Relaxed surfaces of Pb3Te2Br2 (C2/m)

Miller indices refer to the conventional cell with roughly a = 15.3 Å, b = 4.6 Å, c = 8.1 Å, beta = 104.7°. A slab's termination, or an adsorbate's site, needn't be the most stable one. Unless it was free, the lattice is the bulk crystal's, which may come from another functional.

A (001) slab (4 Br, 6 Pb and 4 Te atoms), relaxed in r2SCAN+rVV10:
14
Lattice="4.5625 0 0 -2.2813 7.4454 0 0 0 27.2962" pbc="T T F"
Br 2.281 6.094 7.269
Pb 0 4.177 8.154
Te 2.281 2.009 8.881
Pb 0 0.011 9.908
Te 0 5.362 10.932
Pb 2.281 3.275 11.703
Br 0 1.319 12.685
Br 2.281 4.815 14.611
Pb 0 2.859 15.593
Te 2.281 0.771 16.364
Pb 2.281 6.123 17.388
Te 0 4.125 18.415
Pb 2.281 1.956 19.143
Br 0 0.04 20.027

A (001) slab (6 Br, 9 Pb and 6 Te atoms), relaxed in r2SCAN+rVV10 with the first 9 atoms held:
21
Lattice="4.5625 0 0 -2.2813 7.4454 0 0 0 34.7312" pbc="T T F"
Br 0 1.334 12.651
Br 2.281 4.8 14.645
Pb 0 2.821 15.608
Te 2.281 0.716 16.299
Pb 2.281 6.134 17.366
Te 0 4.106 18.432
Pb 2.281 2.001 19.123
Br 0 0.022 20.086
Br 2.281 3.488 22.08
Br 2.281 6.092 7.253
Pb 0 4.183 8.151
Te 2.281 2.018 8.879
Pb 0 0.016 9.892
Te 0 5.378 10.924
Pb 2.281 3.289 11.689
Pb 0 1.533 23.042
Te 0 6.889 23.807
Pb 2.281 4.805 24.839
Te 0 2.804 25.853
Pb 2.281 0.639 26.58
Br 2.281 6.175 27.478
